Relaxed crystal structures

Tl3ZnCl5 (I4/mcm), relaxed in HSEsol:
{"group": "I4/mcm", "cell": {"a": 8.285, "c": 14.37}, "sites": [["Tl", "4a", 0, 0, 0.25], ["Tl", "8h", 0.1592, 0.6592, 0], ["Zn", "4b", 0, 0.5, 0.25], ["Cl", "4c", 0, 0, 0], ["Cl", "16l", 0.1526, 0.6526, 0.3453]]}

Tl24CdZn7Cl40 (I-4m2), relaxed in HSEsol:
{"group": "I-4m2", "cell": {"a": 11.676, "c": 29.062}, "sites": [["Tl", "8g", 0.2525, 0.2525, 0], ["Tl", "8h", 0.25, 0.75, 0.25], ["Tl", "8i", 0.159, 0, 0.3744], ["Tl", "8i", 0.1601, 0, 0.874], ["Tl", "8i", 0.3408, 0, 0.6253], ["Tl", "8i", 0.3442, 0, 0.1268], ["Cd", "2a", 0, 0, 0], ["Zn", "2b", 0, 0, 0.5], ["Zn", "2c", 0, 0.5, 0.25], ["Zn", "2d", 0, 0.5, 0.75], ["Zn", "4e", 0, 0, 0.2499], ["Zn", "4f", 0, 0.5, 0.5003], ["Cl", "8i", 0.152, 0, 0.2022], ["Cl", "8i", 0.153, 0, 0.5473], ["Cl", "8i", 0.1528, 0, 0.7028], ["Cl", "8i", 0.1636, 0, 0.0519], ["Cl", "8i", 0.3455, 0, 0.2964], ["Cl", "8i", 0.3468, 0, 0.4525], ["Cl", "8i", 0.3474, 0, 0.7974], ["Cl", "8i", 0.3468, 0, 0.9529], ["Cl", "16j", 0.2492, 0.2492, 0.3735]]}

Tl24Zn7GeCl40 (I-4m2), relaxed in HSEsol:
{"group": "I-4m2", "cell": {"a": 11.667, "c": 29.17}, "sites": [["Tl", "8g", 0.2493, 0.2493, 0], ["Tl", "8h", 0.2456, 0.7456, 0.25], ["Tl", "8i", 0.1553, 0, 0.1233], ["Tl", "8i", 0.1591, 0, 0.6245], ["Tl", "8i", 0.339, 0, 0.3767], ["Tl", "8i", 0.3408, 0, 0.8761], ["Zn", "2a", 0, 0, 0], ["Zn", "2b", 0, 0, 0.5], ["Zn", "2c", 0, 0.5, 0.25], ["Zn", "4e", 0, 0, 0.2497], ["Zn", "4f", 0, 0.5, 0.5002], ["Ge", "2d", 0, 0.5, 0.75], ["Cl", "8i", 0.1524, 0, 0.4527], ["Cl", "8i", 0.1537, 0, 0.2967], ["Cl", "8i", 0.1535, 0, 0.7974], ["Cl", "8i", 0.1554, 0, 0.9542], ["Cl", "8i", 0.3349, 0, 0.1961], ["Cl", "8i", 0.3472, 0, 0.547], ["Cl", "8i", 0.347, 0, 0.7028], ["Cl", "8i", 0.3481, 0, 0.048], ["Cl", "16j", 0.2486, 0.2512, 0.3768]]}

Tl24SrZn7Cl40 (I-4m2), relaxed in HSEsol:
{"group": "I-4m2", "cell": {"a": 11.632, "c": 29.592}, "sites": [["Tl", "8g", 0.2582, 0.2582, 0], ["Tl", "8h", 0.2503, 0.7503, 0.25], ["Tl", "8i", 0.1594, 0, 0.3729], ["Tl", "8i", 0.1614, 0, 0.8718], ["Tl", "8i", 0.3409, 0, 0.6263], ["Tl", "8i", 0.3482, 0, 0.1295], ["Sr", "2a", 0, 0, 0], ["Zn", "2b", 0, 0, 0.5], ["Zn", "2c", 0, 0.5, 0.25], ["Zn", "2d", 0, 0.5, 0.75], ["Zn", "4e", 0, 0, 0.2498], ["Zn", "4f", 0, 0.5, 0.5011], ["Cl", "8i", 0.1508, 0, 0.2019], ["Cl", "8i", 0.1532, 0, 0.5468], ["Cl", "8i", 0.1528, 0, 0.7035], ["Cl", "8i", 0.1756, 0, 0.0586], ["Cl", "8i", 0.3422, 0, 0.2942], ["Cl", "8i", 0.3454, 0, 0.4527], ["Cl", "8i", 0.345, 0, 0.9545], ["Cl", "8i", 0.3478, 0, 0.797], ["Cl", "16j", 0.2472, 0.2481, 0.3705]]}

Tl24CaZn7Cl40 (I-4m2), relaxed in HSEsol:
{"group": "I-4m2", "cell": {"a": 11.652, "c": 29.33}, "sites": [["Tl", "8g", 0.2558, 0.2558, 0], ["Tl", "8h", 0.2504, 0.7504, 0.25], ["Tl", "8i", 0.1593, 0, 0.3735], ["Tl", "8i", 0.1608, 0, 0.8726], ["Tl", "8i", 0.3409, 0, 0.6258], ["Tl", "8i", 0.346, 0, 0.1278], ["Ca", "2a", 0, 0, 0], ["Zn", "2b", 0, 0, 0.5], ["Zn", "2c", 0, 0.5, 0.25], ["Zn", "2d", 0, 0.5, 0.75], ["Zn", "4e", 0, 0, 0.2499], ["Zn", "4f", 0, 0.5, 0.5005], ["Cl", "8i", 0.1516, 0, 0.2022], ["Cl", "8i", 0.1531, 0, 0.5471], ["Cl", "8i", 0.1529, 0, 0.7031], ["Cl", "8i", 0.1686, 0, 0.0552], ["Cl", "8i", 0.3438, 0, 0.2953], ["Cl", "8i", 0.3463, 0, 0.4526], ["Cl", "8i", 0.3458, 0, 0.9536], ["Cl", "8i", 0.3476, 0, 0.7972], ["Cl", "16j", 0.2481, 0.2485, 0.3721]]}

Tl24HgZn7Cl40 (I-4m2), relaxed in HSEsol:
{"group": "I-4m2", "cell": {"a": 11.674, "c": 29.082}, "sites": [["Tl", "8g", 0.2524, 0.2524, 0], ["Tl", "8h", 0.2498, 0.7498, 0.25], ["Tl", "8i", 0.1589, 0, 0.3743], ["Tl", "8i", 0.1604, 0, 0.874], ["Tl", "8i", 0.3408, 0, 0.6253], ["Tl", "8i", 0.3444, 0, 0.1271], ["Hg", "2a", 0, 0, 0], ["Zn", "2b", 0, 0, 0.5], ["Zn", "2c", 0, 0.5, 0.25], ["Zn", "2d", 0, 0.5, 0.75], ["Zn", "4e", 0, 0, 0.2499], ["Zn", "4f", 0, 0.5, 0.5005], ["Cl", "8i", 0.152, 0, 0.2022], ["Cl", "8i", 0.1531, 0, 0.5472], ["Cl", "8i", 0.1528, 0, 0.7028], ["Cl", "8i", 0.1651, 0, 0.0529], ["Cl", "8i", 0.3455, 0, 0.2964], ["Cl", "8i", 0.3467, 0, 0.4524], ["Cl", "8i", 0.3475, 0, 0.7974], ["Cl", "8i", 0.3467, 0, 0.9532], ["Cl", "16j", 0.249, 0.249, 0.3732]]}

Tl24MgZn7Cl40 (I-4m2), relaxed in HSEsol:
{"group": "I-4m2", "cell": {"a": 11.695, "c": 28.898}, "sites": [["Tl", "8g", 0.2514, 0.2514, 0], ["Tl", "8h", 0.2503, 0.7503, 0.25], ["Tl", "8i", 0.1594, 0, 0.3747], ["Tl", "8i", 0.1597, 0, 0.8743], ["Tl", "8i", 0.3407, 0, 0.6251], ["Tl", "8i", 0.342, 0, 0.1255], ["Mg", "2a", 0, 0, 0], ["Zn", "2b", 0, 0, 0.5], ["Zn", "2c", 0, 0.5, 0.25], ["Zn", "2d", 0, 0.5, 0.75], ["Zn", "4e", 0, 0, 0.25], ["Zn", "4f", 0, 0.5, 0], ["Cl", "8i", 0.1525, 0, 0.2024], ["Cl", "8i", 0.1528, 0, 0.5475], ["Cl", "8i", 0.1527, 0, 0.7025], ["Cl", "8i", 0.1562, 0, 0.0491], ["Cl", "8i", 0.3465, 0, 0.2971], ["Cl", "8i", 0.3471, 0, 0.4526], ["Cl", "8i", 0.3473, 0, 0.7975], ["Cl", "8i", 0.347, 0, 0.9525], ["Cl", "16j", 0.2497, 0.2497, 0.3745]]}

Tl24PbZn7Cl40 (I-4m2), relaxed in HSEsol:
{"group": "I-4m2", "cell": {"a": 11.643, "c": 29.495}, "sites": [["Tl", "8g", 0.257, 0.257, 0], ["Tl", "8h", 0.2502, 0.7502, 0.25], ["Tl", "8i", 0.1594, 0, 0.3731], ["Tl", "8i", 0.1617, 0, 0.8723], ["Tl", "8i", 0.3407, 0, 0.626], ["Tl", "8i", 0.3482, 0, 0.1295], ["Pb", "2a", 0, 0, 0], ["Zn", "2b", 0, 0, 0.5], ["Zn", "2c", 0, 0.5, 0.25], ["Zn", "2d", 0, 0.5, 0.75], ["Zn", "4e", 0, 0, 0.2497], ["Zn", "4f", 0, 0.5, 0.501], ["Cl", "8i", 0.1509, 0, 0.2018], ["Cl", "8i", 0.1532, 0, 0.5469], ["Cl", "8i", 0.1527, 0, 0.7034], ["Cl", "8i", 0.1776, 0, 0.0579], ["Cl", "8i", 0.3424, 0, 0.2943], ["Cl", "8i", 0.3458, 0, 0.4525], ["Cl", "8i", 0.3459, 0, 0.954], ["Cl", "8i", 0.3478, 0, 0.7971], ["Cl", "16j", 0.2476, 0.2481, 0.3707]]}

Tl24Zn7SnCl40 (I-4m2), relaxed in HSEsol:
{"group": "I-4m2", "cell": {"a": 11.648, "c": 29.424}, "sites": [["Tl", "8g", 0.2496, 0.2496, 0], ["Tl", "8h", 0.2435, 0.7435, 0.25], ["Tl", "8i", 0.1525, 0, 0.1212], ["Tl", "8i", 0.1593, 0, 0.6241], ["Tl", "8i", 0.3382, 0, 0.3776], ["Tl", "8i", 0.3407, 0, 0.8767], ["Zn", "2a", 0, 0, 0], ["Zn", "2b", 0, 0, 0.5], ["Zn", "2c", 0, 0.5, 0.25], ["Zn", "4e", 0, 0, 0.2492], ["Zn", "4f", 0, 0.5, 0.5003], ["Sn", "2d", 0, 0.5, 0.75], ["Cl", "8i", 0.1522, 0, 0.4529], ["Cl", "8i", 0.1542, 0, 0.296], ["Cl", "8i", 0.1541, 0, 0.7975], ["Cl", "8i", 0.1572, 0, 0.9553], ["Cl", "8i", 0.3263, 0, 0.1926], ["Cl", "8i", 0.3472, 0, 0.5466], ["Cl", "8i", 0.3468, 0, 0.7031], ["Cl", "8i", 0.3488, 0, 0.0482], ["Cl", "16j", 0.2478, 0.2519, 0.3787]]}

Tl24Zn7SnCl40 (Cm), no spin, relaxed in HSEsol:
{"group": "Im", "cell": {"a": 11.809, "b": 11.716, "c": 29.288, "beta": 88.68}, "sites": [["Tl", "4b", 0.2496, 0.2479, 0], ["Tl", "4b", 0.7465, 0.2483, -0.0018], ["Tl", "4b", 0.2353, 0.7512, 0.2376], ["Tl", "4b", 0.7502, 0.7471, 0.2483], ["Tl", "2a", 0.1452, 0, 0.1261], ["Tl", "2a", 0.8281, 0, 0.1343], ["Tl", "4b", -0.001, 0.1555, 0.8851], ["Tl", "2a", 0.1535, 0, 0.6351], ["Tl", "2a", 0.836, 0, 0.6294], ["Tl", "4b", 0.0018, 0.1611, 0.3824], ["Tl", "2a", 0.3399, 0, 0.387], ["Tl", "2a", 0.6729, 0, 0.3891], ["Tl", "4b", -0.0102, 0.3398, 0.6319], ["Tl", "2a", 0.3387, 0, 0.8837], ["Tl", "2a", 0.6588, 0, 0.8819], ["Tl", "4b", -0.0116, 0.341, 0.1307], ["Zn", "2a", -0.0137, 0, 0.0097], ["Zn", "2a", 0.007, 0, 0.5103], ["Zn", "2a", 0.4982, 0, 0.7591], ["Zn", "2a", 0.0008, 0, 0.2582], ["Zn", "2a", -0.0038, 0, 0.7606], ["Zn", "2a", 0.5023, 0, 0.0093], ["Zn", "2a", 0.4943, 0, 0.5096], ["Sn", "2a", 0.4542, 0, 0.2728], ["Cl", "2a", 0.1557, 0, 0.46], ["Cl", "2a", 0.858, 0, 0.4638], ["Cl", "4b", 0.0076, 0.1518, 0.557], ["Cl", "2a", 0.1519, 0, 0.3034], ["Cl", "2a", 0.8485, 0, 0.3053], ["Cl", "4b", -0.007, 0.1525, 0.7129], ["Cl", "2a", 0.1501, 0, 0.8051], ["Cl", "2a", 0.847, 0, 0.8093], ["Cl", "4b", -0.0019, 0.1498, 0.2089], ["Cl", "2a", 0.1453, 0, 0.9656], ["Cl", "2a", 0.8416, 0, 0.9603], ["Cl", "4b", -0.0243, 0.1537, 0.0558], ["Cl", "2a", 0.3228, 0, 0.1918], ["Cl", "2a", 0.6159, 0, 0.2152], ["Cl", "4b", 0.0519, 0.3395, 0.8165], ["Cl", "2a", 0.3416, 0, 0.5572], ["Cl", "2a", 0.6447, 0, 0.5553], ["Cl", "4b", 0.0019, 0.349, 0.4614], ["Cl", "2a", 0.3513, 0, 0.7108], ["Cl", "2a", 0.6497, 0, 0.71], ["Cl", "4b", -0.0016, 0.3472, 0.3056], ["Cl", "2a", 0.3487, 0, 0.0562], ["Cl", "2a", 0.6492, 0, 0.057], ["Cl", "4b", -0.005, 0.35, 0.961], ["Cl", "4b", 0.2524, 0.2483, 0.3908], ["Cl", "4b", 0.7564, 0.2542, 0.3973], ["Cl", "4b", 0.2436, 0.2502, 0.6431], ["Cl", "4b", 0.7405, 0.2442, 0.6347]]}
